Relaxed crystal structures

Li9NS3 (Pm-3m), relaxed in r2SCAN:
{"group": "Pm-3m", "cell": {"a": 5.484}, "sites": [["Li", "1a", 0, 0, 0], ["Li", "8g", 0.2836, 0.2836, 0.2836], ["N", "1b", 0.5, 0.5, 0.5], ["S", "3d", 0.5, 0, 0]]}
